Relaxed structures: amorphous SiO2/HfO2 with an oxide layer of 75% Sc and 25% Hg

Each slab has the added oxide between SiO2 below and HfO2 above. Learned potentials melted, quenched and relaxed it. DFT then relaxed only its middle, for up to 12 steps.

A slab (Hf24Hg2O107Sc6Si24), relaxed in r2SCAN:
163
Lattice="10.5 0 0 0 10.5 0 0 0 29" pbc="T T F"
O 1.678 7.81 5.276
O 2.26 10.498 5.508
O 1.025 2.388 5.718
O 9.948 6.637 5.741
O 1.518 5.007 5.773
O 4.038 8.484 5.928
O 7.526 5.428 6.047
Si 2.509 8.99 6.034
Si 1.042 6.544 6.057
Si 2.102 1.363 6.383
O 3.497 2.172 6.373
O 5.747 3.474 6.448
O 5.216 6.1 6.408
O 5.687 0.768 6.533
Si 0.705 3.779 6.493
O 9.637 4.157 6.466
Si 9.001 5.64 6.595
Si 6.244 4.941 6.894
Si 4.938 7.596 6.936
Si 4.978 2.168 6.988
O 6.199 8.6 7.208
O 2.074 9.091 7.586
O 1.365 6.654 7.656
Si 6.011 10.142 7.675
O 1.629 1.094 7.932
O 0.963 3.523 8.095
O 8.922 6.267 8.087
O 7.383 0.137 8.342
O 4.189 7.248 8.304
O 9.574 1.588 8.392
O 6.573 4.87 8.501
O 4.911 2.234 8.631
Si 1.471 7.997 8.582
Si 0.591 2.062 8.735
O 4.709 10.22 8.7
O 10.448 8.305 9.009
Si 8.236 1.189 9.211
Si 6.046 3.371 9.246
Si 9.46 7.032 9.405
O 7.412 2.552 9.471
Si 3.849 7.356 9.87
O 2.32 7.878 9.933
O 0.871 2.133 10.332
O 8.096 7.282 10.271
Si 4.652 10.046 10.343
O 10.433 6.161 10.389
O 3.822 5.888 10.504
O 8.768 0.56 10.594
O 5.379 3.743 10.636
O 4.806 8.425 10.613
O 3.244 0.064 10.915
O 5.886 0.292 11.131
Si 4.825 5.032 11.416
Si 7.571 6.515 11.634
O 6.069 5.987 11.698
Si 0.9 2.685 11.849
O 8.553 5.2 11.869
Si 10.162 5.547 11.868
O 0.596 4.248 11.998
Si 8.999 0.783 12.152
O 10.098 1.945 12.583
O 2.3 2.389 12.599
Si 6.032 0.856 12.667
O 4.009 4.472 12.677
Hg 2.561 9.981 12.693
O 7.626 1.476 12.79
O 7.714 7.564 12.813
O 9.517 9.931 12.815
O 4.939 2.023 12.879
O 10.405 6.525 13.14
Si 3.699 2.982 13.293
Hf 9.256 8.207 13.79
O 5.95 10.272 13.793
O 1.701 9.455 14.402
Sc 8.564 2.846 14.454
O 3.542 3.192 14.85
O 10.015 3.958 15.062
O 2.323 6.557 15.099
O 7.066 3.801 15.169
O 8.077 8.867 15.225
Sc 0.411 5.825 15.348
Hg 0.073 10.489 15.307
O 4.305 8.768 15.392
O 10.369 7.814 15.496
Sc 6.142 9.354 15.524
O 8.087 6.25 15.571
Sc 3.425 4.956 15.758
O 5.39 5.832 15.842
O 9.149 1.556 15.886
Si 6.896 5.211 15.933
Hf 2.583 8.313 16.017
O 1.385 1.495 16.396
O 1.547 4.565 16.471
Hf 0.308 3.093 16.832
O 6.675 0.39 16.866
Hf 8.774 7.715 16.874
O 10.121 6.121 17.384
O 9.404 9.748 17.419
O 6.799 8.08 17.509
O 1.459 9.455 17.505
O 6.978 5.029 17.601
O 3.886 4.679 17.702
O 3.415 7.333 17.658
Hf 8.417 1.053 17.839
O 3.854 10.074 17.898
Sc 5.142 6.236 17.991
Hf 2.263 0.888 18.086
O 9.225 2.867 18.133
Hf 5.372 0.813 18.303
O 1.549 2.775 18.602
O 3.922 2.051 18.707
O 6.869 2.097 18.857
O 9 7.78 19.141
Sc 3.208 8.486 19.232
Hf 0.015 9.33 19.166
Hf 3.175 3.853 19.291
Hf 7.247 3.999 19.306
Hf 0.03 6.117 19.293
O 1.224 7.737 19.478
Hf 6.909 8.476 19.506
O 5.225 7.532 19.61
O 8.805 0.014 19.712
O 5.399 4.799 19.767
O 1.751 5.181 19.831
O 5.736 10.156 19.789
O 1.665 10.477 19.8
O 8.796 5.159 19.877
O 0.054 3.837 21.482
O 3.551 3.836 21.478
O 7.054 3.836 21.48
O 0.054 9.091 21.466
O 3.553 9.086 21.467
O 7.05 9.088 21.468
O 0.053 1.117 21.663
O 3.552 1.112 21.662
O 7.053 1.113 21.666
O 0.053 6.363 21.662
O 3.553 6.36 21.673
O 7.054 6.36 21.671
Hf 8.803 -0.001 21.948
Hf 1.802 10.498 21.949
Hf 5.301 10.496 21.948
Hf 1.802 5.245 21.962
Hf 5.303 5.246 21.963
Hf 8.804 5.245 21.964
Hf 0.054 7.833 23.049
Hf 0.053 2.579 23.061
Hf 3.553 2.578 23.058
Hf 7.053 2.578 23.06
Hf 3.553 7.834 23.054
Hf 7.054 7.835 23.054
O 1.804 3.872 23.434
O 5.301 3.871 23.433
O 8.802 3.871 23.436
O 1.802 9.124 23.42
O 5.301 9.125 23.421
O 8.799 9.124 23.417
O 1.803 1.429 23.48
O 5.301 1.429 23.478
O 8.803 1.429 23.482
O 1.798 6.684 23.484
O 5.303 6.684 23.487
O 8.807 6.685 23.484

A slab (Hf24Hg2O107Sc6Si24), relaxed in r2SCAN:
163
Lattice="10.5 0 0 0 10.5 0 0 0 29" pbc="T T F"
O 5.72 2.302 5.426
O 0.426 2.668 5.361
O 3.056 2.138 5.483
O 8.345 2.953 5.513
O 6.562 4.777 5.991
Si 6.883 3.196 6.121
Si 9.728 3.36 6.221
Si 4.426 1.811 6.274
Si 1.737 2.535 6.316
O 10.031 4.957 6.346
O 4.343 6.039 6.316
O 3.531 8.483 6.394
O 1.696 6.511 6.495
O 4.562 0.267 6.65
Si 3.181 6.99 6.896
Si 5.746 5.693 7.04
O 1.871 3.975 7.085
Si 0.891 5.282 7.186
O 1.403 1.349 7.393
O 6.633 6.939 7.528
Si 4.098 9.515 7.517
O 4.299 2.592 7.697
O 6.863 2.815 7.716
O 9.836 2.84 7.776
O 9.449 0.381 8.25
Si 0.095 1.511 8.348
O 5.412 4.876 8.402
O 5.341 8.984 8.406
Si 5.512 3.273 8.516
O 3.284 7.019 8.53
O 7.892 8.933 8.578
O 0.522 5.616 8.725
Si 6.588 8.017 8.732
O 2.936 9.624 8.668
Si 8.687 10.085 9.427
Si 2.856 8.229 9.528
O 0.462 1.545 9.901
O 5.458 2.803 10.019
O 1.418 7.724 9.998
Si 0.56 6.352 10.156
O 6.609 7.33 10.201
O 9.855 9.469 10.357
O 7.815 0.562 10.477
O 9.648 6.93 10.694
O 3.832 8.326 10.784
O 5.939 5.083 11.316
O 1.125 5.347 11.328
Si 5.584 3.535 11.439
Si 0.39 1.504 11.507
Si 9.782 8.351 11.533
Si 6.488 6.575 11.634
O 1.881 2.137 11.742
Si 7.926 1.407 11.895
O 9.392 2.161 11.872
O 4.126 3.551 12.119
O 6.676 2.525 12.156
Si 4.427 8.724 12.221
O 4.969 10.215 12.346
O 0.626 8.145 12.437
O 0.403 0.22 12.505
O 7.786 6.257 12.517
O 8.546 8.719 12.455
O 5.533 7.545 12.559
Si 2.855 2.84 12.797
Si 1.014 5.196 12.951
O 7.598 0.596 13.288
O 3.207 8.57 13.302
O 1.773 3.856 13.479
O 9.987 5.178 13.48
Si 1.75 7.923 13.555
O 1.899 6.324 13.707
Sc 5.572 0.892 13.805
O 3.545 1.909 13.935
Si 8.511 5.793 13.891
Sc 7.893 9.184 14.203
Hg 1.233 0.519 14.309
O 7.532 4.651 14.51
O 8.756 7.141 14.816
O 5.96 9.653 14.949
O 1.279 8.543 14.963
O 5.729 2.411 15.34
O 9.068 9.66 15.786
O 9.081 1.858 15.868
Hf 7.566 3.189 15.88
Hg 4.979 8.154 15.935
O 2.187 1.065 16.021
Sc 3.683 2.643 15.951
Sc 10.252 8.042 16.04
O 2.125 3.987 16.205
Sc 0.315 3.076 16.271
O 9.358 4.4 16.277
O 4.173 6.843 17.322
Hf 8.96 0.409 17.41
O 0.285 6.625 17.466
O 7.179 1.55 17.551
O 0.505 9.347 17.64
O 0.319 1.441 17.705
O 4.021 1.575 17.687
O 7.237 4.115 17.699
O 4.076 4.232 17.764
O 7.492 6.666 17.776
O 3.913 9.563 17.798
Hf 2.206 5.239 17.923
O 7.322 9.549 17.874
Hf 2.125 0.271 17.968
O 0.472 4.089 18.128
Hf 9.113 5.412 18.053
Hf 5.648 0.255 18.209
Sc 5.712 5.579 18.179
O 2.239 6.935 19.165
Hf 7.337 2.812 19.338
Hf 3.954 2.906 19.341
Hf 0.414 8.103 19.275
Hf 3.917 8.104 19.267
Hf 7.524 8.095 19.302
O 8.993 1.616 19.359
O 2.149 1.702 19.429
Hf 0.257 2.601 19.438
O 9.27 6.896 19.534
O 5.63 7.02 19.536
O 5.653 1.657 19.651
O 9.03 4.163 19.738
O 2.371 4.286 19.738
O 9.227 9.397 19.719
O 2.14 9.466 19.73
O 5.682 4.214 19.799
O 5.615 9.5 19.788
O 0.417 3.064 21.434
O 3.919 3.064 21.431
O 7.427 3.062 21.435
O 0.417 8.315 21.424
O 3.918 8.316 21.424
O 7.422 8.311 21.426
O 0.417 0.342 21.618
O 3.921 0.342 21.62
O 7.42 0.339 21.616
O 0.415 5.589 21.626
O 3.917 5.588 21.628
O 7.419 5.588 21.627
Hf 2.165 4.475 21.917
Hf 5.668 4.476 21.918
Hf 9.167 4.471 21.921
Hf 2.167 9.728 21.904
Hf 5.669 9.725 21.908
Hf 9.168 9.722 21.904
Hf 0.417 1.807 23.014
Hf 3.92 1.811 23.013
Hf 7.421 1.804 23.013
Hf 0.416 7.063 23.01
Hf 3.915 7.064 23.011
Hf 7.418 7.061 23.013
O 2.168 0.66 23.433
O 5.672 0.66 23.436
O 9.166 0.655 23.434
O 2.169 3.101 23.388
O 5.667 3.102 23.388
O 9.168 3.099 23.396
O 2.165 5.914 23.441
O 5.667 5.916 23.44
O 9.165 5.912 23.444
O 2.164 8.355 23.377
O 5.664 8.356 23.383
O 9.168 8.354 23.382

A slab (Hf24Hg2O107Sc6Si24), relaxed in r2SCAN:
163
Lattice="10.5 0 0 0 10.5 0 0 0 29" pbc="T T F"
O 8.34 2.939 5.216
O 9.342 5.638 5.455
O 2.795 9.296 5.646
O 4.373 0.968 5.804
O 0.444 3.66 5.814
O 0.24 7.899 5.779
Si 9.357 4.074 5.902
O 2.63 5.498 5.92
O 7.881 7.636 6.176
O 5.598 9.187 6.226
O 5.832 3.13 6.344
Si 9.432 7.019 6.323
O 2.979 3.093 6.42
Si 4.148 9.952 6.351
Si 1.805 4.212 6.545
O 5.072 6.774 6.513
Si 1.552 8.604 6.519
Si 7.42 2.819 6.624
Si 4.413 2.364 6.652
Si 6.339 7.835 6.79
Si 3.541 6.37 6.968
O 8.438 3.956 7.3
O 2.469 7.542 7.383
O 0.802 9.751 7.382
O 7.462 1.465 7.557
O 9.897 6.681 7.863
O 3.784 10.035 7.944
O 1.189 4.68 8.002
O 4.423 2.023 8.24
O 3.766 5.393 8.243
O 6.7 7.83 8.368
Si 0.62 0.262 8.621
O 9.77 1.144 8.608
O 1.883 1.278 8.622
Si 3.447 0.871 8.805
Si 0.252 5.694 8.863
Si 8.202 1.289 9.012
O 6.152 4.125 9.401
O 7.502 10.337 9.417
Si 4.746 5.007 9.52
Si 6.624 8.992 9.623
O 1.016 6.925 9.722
O 0.334 9.669 9.852
O 10.044 4.771 10.005
O 8.022 2.379 10.084
O 5.079 9.263 10.073
O 5.328 6.339 10.243
O 2.663 9.083 10.286
O 3.652 1.201 10.389
O 3.804 4.014 10.421
Si 1.189 8.394 10.411
O 8.086 6.192 10.535
Si 6.87 3.327 10.648
O 7.07 8.302 11.008
Si 4.12 2.562 11.142
Si 6.681 6.734 11.135
Si 9.029 5.104 11.262
Si 3.974 9.044 11.253
O 5.725 2.495 11.398
O 7.814 4.072 11.719
O 1.008 8.14 12.035
O 3.596 7.667 12.142
O 4.291 10.134 12.421
O 3.404 2.667 12.563
O 9.786 5.378 12.635
O 6.341 6.302 12.611
Si 2.196 7.569 12.992
O 1.895 6.047 13.588
Hg 3.021 0.549 13.718
Sc 3.033 4.163 13.792
O 1.263 3.316 14.203
Sc 0.185 4.934 14.311
Sc 6.112 5.359 14.255
O 2.318 8.338 14.424
O 6.364 3.427 14.743
O 4.2 5.619 14.801
O 3.841 3.034 15.351
Hg 5.323 9.612 15.393
O 1.975 0.881 15.457
O 7.083 6.439 15.482
Si 5.4 2.719 15.774
Hf 2.694 6.619 15.789
O 1.699 4.924 16.035
O 9.461 5.075 15.958
O 5.454 1.099 16.054
Sc 1.951 2.846 16.15
Si 8.411 6.298 16.314
O 4.136 8.141 16.293
Sc 2.178 9.559 16.271
O 9.11 7.731 16.401
O 1.333 7.877 16.781
O 5.678 3.182 17.364
O 0.608 2.744 17.749
O 0.733 10.152 17.77
O 8.143 5.771 17.856
O 3.151 6.231 17.933
O 8.596 2.756 18.019
O 3.256 2.866 17.96
Hf 10.11 8.328 17.998
O 5.863 9.712 17.972
O 3.321 9.94 17.969
O 8.71 10.001 18.032
O 5.649 6.357 18.121
Sc 4.702 1.039 18.193
Hf 9.867 4.51 18.197
Hf 9.863 1.14 18.405
Hf 4.564 4.642 18.359
O 0.123 6.351 18.387
Hf 4.656 8.106 18.371
O 6.179 1.203 19.496
Hf 2.022 2.816 19.547
Hf 7.304 2.866 19.545
Hf 1.81 6.386 19.526
Hf 7.192 6.35 19.544
Hf 7.282 9.799 19.458
Hf 2.033 9.953 19.553
O 0.887 4.473 19.652
O 6.075 4.471 19.707
O 8.628 8.012 19.737
O 0.912 8.278 19.692
O 0.826 1.139 19.831
O 6.12 8.101 19.858
O 3.425 1.105 19.969
O 8.651 1.114 20.032
O 3.389 4.579 19.994
O 8.683 4.566 19.967
O 3.381 8.093 19.95
O 2.266 2.841 21.638
O 7.518 2.84 21.628
O 2.268 6.34 21.64
O 7.519 6.34 21.628
O 2.266 9.842 21.639
O 7.517 9.842 21.629
O 4.792 2.836 21.834
O 10.045 2.838 21.829
O 4.793 6.335 21.832
O 10.046 6.338 21.827
O 4.792 9.836 21.834
O 10.044 9.836 21.83
Hf 3.679 1.087 22.126
Hf 8.931 1.087 22.114
Hf 3.679 4.586 22.125
Hf 8.931 4.587 22.113
Hf 3.681 8.086 22.124
Hf 8.932 8.086 22.113
Hf 1.014 2.836 23.221
Hf 6.268 2.835 23.215
Hf 1.014 6.336 23.221
Hf 6.268 6.335 23.215
Hf 1.014 9.835 23.221
Hf 6.268 9.835 23.216
O 2.309 1.09 23.598
O 5.122 1.085 23.647
O 7.561 1.089 23.586
O 10.368 1.086 23.642
O 2.308 4.587 23.597
O 5.121 4.586 23.646
O 7.561 4.588 23.584
O 10.367 4.588 23.643
O 2.309 8.089 23.595
O 5.121 8.085 23.646
O 7.56 8.088 23.583
O 10.367 8.085 23.643

A slab (Hf24Hg2O107Sc6Si24), relaxed in r2SCAN:
163
Lattice="10.5 0 0 0 10.5 0 0 0 29" pbc="T T F"
O 6.88 1.986 5.396
O 9.453 3.037 5.386
O 0.9 5.006 5.489
O 8.8 5.603 5.61
O 7.811 8.13 5.631
O 8.746 0.333 5.769
O 3.539 5.602 5.787
O 6.226 5.941 5.889
O 4.389 0.881 6.048
Si 8.409 1.913 5.972
Si 9.922 4.499 6.006
O 1.839 7.519 6
O 4.967 3.49 6.095
Si 7.684 6.596 6.232
Si 5.539 1.998 6.319
Si 2.026 5.938 6.253
O 10.185 8.838 6.318
O 2.057 10.131 6.3
Si 4.941 5.082 6.405
Si 8.664 9.329 6.379
Si 1.22 8.806 6.742
Si 3.386 0.126 7.09
O 8.416 2.32 7.543
O 10.035 4.465 7.635
O 7.998 6.759 7.847
O 3.985 9.291 7.776
O 5.978 1.661 7.864
O 1.813 5.718 7.854
O 8.048 9.364 7.899
O 4.933 5.23 8.009
O 3.024 1.074 8.333
O 1.68 3.224 8.432
O 1.264 8.725 8.364
Si 0.859 4.606 8.549
O 5.887 7.891 8.558
Si 7.259 2.281 8.658
Si 7.469 8.053 8.699
Si 4.512 8.521 9.077
Si 2.769 2.355 9.22
O 6.687 3.67 9.314
Si 5.212 4.379 9.354
O 4.098 3.223 9.511
O 10.441 0.089 9.588
O 3.607 7.265 9.553
O 7.944 1.402 9.842
Si 0.843 9.232 9.835
O 0.526 4.977 10.05
O 7.83 8.035 10.243
O 4.599 9.562 10.354
Si 9.305 0.817 10.509
O 2.189 1.823 10.61
O 5.05 5.361 10.666
O 10.368 8.25 10.717
O 2.202 9.397 10.701
Si 3.908 6.501 10.951
O 10.071 2.015 11.279
Si 8.891 8.545 11.342
O 2.531 5.891 11.499
O 8.79 10.163 11.538
Si 1.083 5.152 11.557
Si 3.556 9.248 11.664
Si 1.132 2.175 11.759
O 4.354 7.705 11.984
O 1.388 3.692 12.186
O 10.44 5.84 12.372
O 8.345 7.846 12.707
O 1.455 1.145 12.917
O 4.161 10.278 12.89
Hg 5.992 1.339 13.141
O 2.585 9.21 13.094
O 6.831 9.932 13.547
Hg 5.894 3.843 13.562
Sc 9.128 6.227 13.681
Sc 6.244 8 13.687
O 5.413 5.854 14.16
Si 0.776 1.06 14.39
O 8.143 4.653 14.39
O 10.231 10.308 14.402
O 0.024 2.45 14.652
Sc 3.224 9.647 14.944
Hf 8.394 9.919 14.944
O 10.391 6.831 14.957
O 4.759 8.227 15.034
Sc 8.772 2.992 15.168
O 7.526 8.105 15.318
O 2.042 0.802 15.413
O 7.706 1.276 15.379
O 2.398 5.516 15.392
Hf 4.314 6.449 15.659
Si 1.257 6.653 15.68
O 2.127 8.05 15.7
O 8.71 9.818 16.98
O 5.859 6.268 17.075
O 3.403 2.938 17.245
O 8.7 3.2 17.165
O 3.464 9.944 17.171
O 0.871 6.507 17.287
O 6.217 9.972 17.338
O 0.903 2.939 17.365
O 6.162 3.07 17.36
O 8.509 6.41 17.368
Sc 7.317 1.29 17.53
O 3.36 6.599 17.476
Hf 7.446 8.209 17.49
O 0.918 9.972 17.504
Hf 2.154 1.25 17.557
Sc 2.211 4.576 17.681
Hf 7.409 4.729 17.754
Hf 2.21 8.372 17.851
O 8.874 1.233 18.838
Hf 4.733 2.938 18.809
Hf 10.047 2.974 18.829
Hf 4.834 10.026 18.809
Hf 9.952 10.023 18.831
Hf 9.963 6.446 18.866
Hf 4.754 6.483 18.944
O 3.603 1.177 19.027
O 8.862 8.273 18.988
O 3.664 4.694 19.088
O 8.839 4.691 19.183
O 6.186 8.105 19.187
O 3.661 8.332 19.227
O 6.119 1.243 19.286
O 0.9 1.26 19.296
O 0.861 4.762 19.276
O 6.165 4.843 19.334
O 0.858 8.153 19.335
O 4.994 2.988 20.971
O 10.244 2.983 20.963
O 4.994 6.488 20.97
O 10.242 6.486 20.963
O 4.996 9.99 20.971
O 10.245 9.988 20.967
O 2.275 2.989 21.158
O 7.523 2.99 21.165
O 2.274 6.487 21.163
O 7.524 6.491 21.17
O 2.275 9.987 21.162
O 7.525 9.992 21.165
Hf 1.16 1.237 21.444
Hf 1.161 4.736 21.445
Hf 1.162 8.237 21.447
Hf 6.409 1.241 21.454
Hf 6.412 4.74 21.455
Hf 6.412 8.242 21.453
Hf 3.745 2.987 22.554
Hf 8.999 2.987 22.552
Hf 3.748 6.486 22.555
Hf 9.002 6.488 22.555
Hf 3.747 9.987 22.554
Hf 8.999 9.99 22.554
O 5.045 1.238 22.931
O 10.297 1.238 22.923
O 5.046 4.739 22.93
O 10.297 4.736 22.92
O 5.045 8.237 22.927
O 10.297 8.233 22.923
O 2.602 1.24 22.97
O 7.854 1.241 22.979
O 2.603 4.737 22.976
O 7.856 4.739 22.981
O 2.603 8.238 22.977
O 7.855 8.244 22.98

A slab (Hf24Hg2O107Sc6Si24), relaxed in r2SCAN:
163
Lattice="10.5 0 0 0 10.5 0 0 0 29" pbc="T T F"
O 8.882 0.385 5.077
O 0.942 1.291 5.17
O 3.593 0.827 5.304
O 0.524 9.231 5.299
O 6.196 0.616 5.389
O 0.556 6.672 5.531
Si 10.387 0.167 5.657
O 2.601 3.229 5.812
Si 7.65 1.052 5.923
Si 2.325 1.642 5.913
O 7.774 2.646 5.87
O 9.667 4.363 6.028
O 2.803 8.039 6.036
O 5.389 7.23 6.219
Si 1.197 8.036 6.152
Si 4.857 0.524 6.287
O 7.023 5.058 6.293
Si 8.195 3.984 6.649
O 4.294 5.002 6.624
Si 0.125 5.529 6.598
Si 5.708 5.776 6.88
Si 4.173 8.086 6.896
Si 2.924 4.26 7.027
O 4.696 9.592 6.989
O 10.269 0.291 7.267
O 1.544 5.079 7.258
O 7.701 0.554 7.474
O 2.305 1.253 7.516
O 4.858 1.587 7.545
O 9.619 6.216 7.691
O 0.794 8.129 7.749
O 8.339 3.732 8.246
O 8.791 8.791 8.171
Si 8.999 10.402 8.177
Si 3.509 1.893 8.423
O 3.242 3.494 8.432
O 3.883 7.493 8.39
Si 9.894 7.629 8.428
O 5.988 5.991 8.468
Si 5.092 7.032 9.395
O 6.087 3.627 9.52
O 9.359 0.436 9.653
Si 7.671 3.832 9.697
O 6.182 8.148 9.81
O 3.45 1.381 9.935
O 9.961 7.199 10.021
O 6.877 0.195 10.157
O 8.232 5.187 10.417
O 8.202 2.596 10.587
Si 8.216 0.991 10.66
O 4.311 6.581 10.781
Si 6.14 9.413 10.823
O 4.541 9.727 11.001
Si 9.377 6.108 11.094
Si 4.025 0.732 11.299
Hg 5.148 4.012 11.277
O 5.235 1.6 11.902
O 10.462 5.223 11.983
O 8.439 0.715 12.208
O 6.835 9.076 12.229
O 2.806 0.715 12.397
Si 3.897 6.697 12.387
O 8.714 6.829 12.402
Hg 1.777 4.205 12.544
O 2.34 7.179 12.683
O 3.869 5.085 12.831
O 6.264 3.697 13.233
O 4.972 7.528 13.242
Sc 6.645 1.683 13.426
Sc 9.798 0.055 13.567
O 0.969 9.339 13.641
O 0.282 1.752 13.68
Hf 7.347 7.794 13.658
Si 3.233 1.17 13.896
O 3.265 2.826 13.88
Sc 9.702 5.687 14.013
Si 1.616 7.933 13.998
O 4.643 0.395 14.233
O 8.842 8.807 14.484
O 8.037 0.856 14.602
Hf 4.903 3.905 14.637
O 0.667 4.443 14.652
O 7.853 6.078 14.793
O 0.39 7.155 14.838
Sc 4.593 8.956 14.848
O 2.857 7.901 15.067
O 2.338 0.979 15.252
Hf 0.74 2.607 15.33
O 6.165 2.47 15.352
O 6.33 8.205 15.386
O 5.063 5.572 15.617
Si 8.703 1.251 15.989
O 9.39 2.709 16.021
O 9.933 0.159 16.057
Hf 9.881 8.619 16.239
Hf 6.608 6.398 16.518
O 3.897 9.619 16.741
O 4.168 2.903 16.757
Hf 3.243 1.14 17.121
O 8.549 7.283 17.148
Sc 2.881 7.532 17.145
O 1.22 8.817 17.182
O 7.718 1.115 17.275
O 1.489 2.294 17.331
O 7.046 4.419 17.341
Hf 6.076 2.494 17.359
O 5.243 7.471 17.661
O 1.839 6.178 18.043
O 5.096 0.853 18.079
Hf 5.016 9.295 18.449
O 9.48 9.28 18.418
O 9.525 2.706 18.932
Hf 8.23 4.245 18.982
Sc 8.62 0.613 19.096
O 2.576 0.697 19.069
O 9.886 5.532 19.132
O 3.099 8.356 19.056
Hf 1.097 9.405 19.14
Hf 0.956 2.367 19.243
Hf 8.858 7.46 19.166
O 6.847 2.704 19.349
O 6.868 9.487 19.337
Si 1.045 5.91 19.425
O 7.238 6.113 19.429
O 0.088 0.576 19.713
O 1.634 4.307 19.703
O 0.382 7.568 19.721
O 4.421 2.611 20.539
O 4.455 6.03 20.545
O 4.562 9.591 20.516
O 7.938 0.802 21.003
O 7.955 4.268 21.027
O 1.977 6.231 20.996
O 8.028 7.892 21.011
Hf 3.518 0.839 21.094
O 2.026 2.38 21.114
Hf 3.448 4.313 21.055
Hf 3.537 7.805 21.091
O 2.079 9.534 21.113
Hf 6.452 2.564 21.372
Hf 6.451 6.068 21.371
Hf 6.451 9.565 21.375
O 5.561 0.815 21.997
O 10.037 2.555 22.028
O 5.563 4.316 21.989
O 10.036 6.061 22.03
O 5.561 7.815 21.998
O 10.035 9.559 22.039
Hf 8.973 0.813 22.744
Hf 8.975 4.314 22.731
Hf 8.973 7.813 22.74
O 2.614 0.811 22.917
O 2.616 4.315 22.916
O 2.618 7.813 22.928
Hf 1.287 2.56 22.964
Hf 1.288 6.062 22.966
Hf 1.288 9.559 22.97
O 7.759 2.563 23.091
O 7.757 6.057 23.087
O 7.757 9.559 23.097
O 0.248 0.814 23.813
O 0.248 4.308 23.804
O 0.247 7.808 23.811

A slab (Hf24Hg2O107Sc6Si24), relaxed in r2SCAN:
163
Lattice="10.5 0 0 0 10.5 0 0 0 29" pbc="T T F"
O 8.595 2.858 5.343
O 0.786 3.398 5.519
O 10.207 0.818 5.608
O 5.875 2.416 5.665
O 2.65 5.409 5.682
O 3.262 2.797 5.818
Si 10.053 2.413 5.946
O 3.583 8.041 5.891
O 1.741 9.798 5.884
O 4.184 0.282 6.104
Si 7.246 3.088 6.245
Si 2.167 3.931 6.223
Si 4.482 1.883 6.349
O 9.866 8.601 6.302
Si 0.245 10.005 6.418
O 7.181 4.684 6.527
O 5.073 6.066 6.456
Si 3.532 6.531 6.495
O 7.477 7.368 6.493
Si 3.209 9.513 6.479
Si 6.567 6.095 7.03
Si 8.673 8.107 7.326
O 10.048 2.59 7.556
O 7.49 2.323 7.654
O 4.572 2.184 7.938
O 2.063 4.099 7.857
O 2.935 6.519 8.016
O 0.291 10.341 8.008
O 3.147 9.309 8.081
O 8.343 9.506 8.12
Si 8.811 2.454 8.576
O 8.938 7.068 8.595
O 6.499 6.269 8.651
Si 2.335 5.307 8.928
Si 9.527 10.202 9.018
Si 4.005 2.531 9.415
O 8.858 3.84 9.384
O 9.047 1.172 9.511
Si 3.063 9.992 9.598
O 3.042 1.161 9.661
O 3.451 4.083 9.703
Si 7.625 6.903 9.651
O 1.35 5.675 10.101
O 1.762 9.196 10.159
O 5.375 2.405 10.304
O 9.733 9.352 10.342
O 7.148 8.27 10.403
O 4.209 9.511 10.645
O 7.821 5.782 10.799
Si 8.546 4.337 10.88
O 7.024 0.441 11.211
Si 0.56 8.904 11.177
Si 6.467 1.973 11.402
O 7.657 3.119 11.495
O 9.938 4.7 11.649
Si 0.658 5.796 11.59
O 0.259 7.363 11.586
Si 7.037 9.333 11.649
Si 4.142 9.058 12.25
O 0.665 9.985 12.359
O 3.504 7.617 12.527
O 5.754 9.049 12.6
O 8.227 9.157 12.732
O 5.658 2.071 12.803
O 1.567 5.451 12.892
Sc 9.443 0.308 13.182
O 3.453 10.211 13.175
Hg 4.666 3.829 13.265
O 8.127 1.428 13.992
O 1.197 8.236 14.089
Sc 2.686 6.83 14.196
Hf 1.737 10.203 14.204
O 0.401 1.23 14.284
Hg 0.786 4.263 14.518
O 3.703 4.885 14.704
Sc 6.178 1.497 14.83
Sc 7.635 8.853 14.771
O 9.421 9.801 15.052
O 4.351 2.355 15.245
O 6.264 7.561 15.437
O 3.677 7.937 15.426
O 8.761 7.207 15.623
Hf 9.164 1.677 15.817
O 9.944 3.412 15.838
Hf 0.061 8.118 15.769
O 6.674 10.321 15.759
O 7.23 2.756 15.885
Si 3.904 3.727 15.998
O 1.45 9.778 16.132
O 1.313 6.548 16.152
Si 4.952 7.933 16.342
O 2.4 3.612 16.565
O 5.016 4.146 17.092
Hf 7.369 6.683 17.131
O 4.919 9.191 17.384
O 7.946 4.815 17.544
O 5.322 6.835 17.516
O 8.065 1.257 17.618
O 0.075 1.388 17.655
O 7.763 8.59 17.693
Hf 6.736 3.176 17.779
O 10.489 8.273 17.807
O 5.491 1.505 17.899
Hf 6.596 10.256 17.99
O 0.372 4.762 18.127
Sc 1.39 9.979 18.112
Hf 1.407 2.938 18.191
Hf 1.43 6.587 18.225
O 2.539 1.091 18.482
O 2.498 8.353 18.656
O 3.07 5.781 18.959
O 8.17 6.626 19.154
Sc 4.358 7.985 19.199
Hf 9.261 1.319 19.326
Hf 9.225 4.841 19.29
Hf 4.189 1.553 19.381
O 8.11 3.084 19.399
O 3.032 3.38 19.437
Hf 9.125 8.427 19.355
O 7.997 10.165 19.602
O 5.356 3.439 19.736
Si 4.157 4.766 19.723
O 5.205 10.103 19.73
O 0.135 2.92 19.847
O 0.117 6.637 19.837
O 0.083 10.079 19.769
O 5.219 6.171 19.916
O 4.139 1.296 21.461
O 9.39 1.302 21.455
O 4.136 4.8 21.459
O 9.384 4.801 21.456
O 4.138 8.3 21.462
O 9.387 8.293 21.459
O 6.667 1.296 21.648
O 6.663 4.796 21.649
O 6.665 8.297 21.65
O 1.415 1.295 21.657
O 1.413 4.796 21.662
O 1.415 8.29 21.66
Hf 0.301 3.045 21.943
Hf 5.549 3.045 21.94
Hf 0.299 6.543 21.949
Hf 5.549 6.546 21.939
Hf 0.302 10.043 21.942
Hf 5.548 10.046 21.943
Hf 2.886 1.293 23.047
Hf 8.136 1.296 23.038
Hf 2.887 4.794 23.048
Hf 8.133 4.795 23.04
Hf 2.886 8.292 23.049
Hf 8.134 8.295 23.041
O 4.179 3.045 23.413
O 9.427 3.048 23.412
O 4.183 6.546 23.416
O 9.428 6.545 23.42
O 4.18 10.048 23.419
O 9.428 10.049 23.409
O 1.738 3.044 23.473
O 6.986 3.046 23.466
O 1.74 6.543 23.48
O 6.987 6.546 23.465
O 1.738 10.042 23.472
O 6.988 10.046 23.467
